Relaxed crystal structures

CsGaTe2 (I-42d), no spin, relaxed in r2SCAN:
{"group": "I-42d", "cell": {"a": 8.298, "c": 9.324}, "sites": [["Cs", "4a", 0, 0, 0], ["Ga", "4b", 0, 0, 0.5], ["Te", "8d", 0.3601, 0.25, 0.125]]}

GaAlSb2 (R3m), relaxed in PBEsol:
{"group": "R3m", "cell": {"a": 4.34, "c": 21.238}, "sites": [["Ga", "3a", 0, 0, 0], ["Al", "3a", 0, 0, 0.4998], ["Sb", "3a", 0, 0, 0.1247], ["Sb", "3a", 0, 0, 0.6254]]}
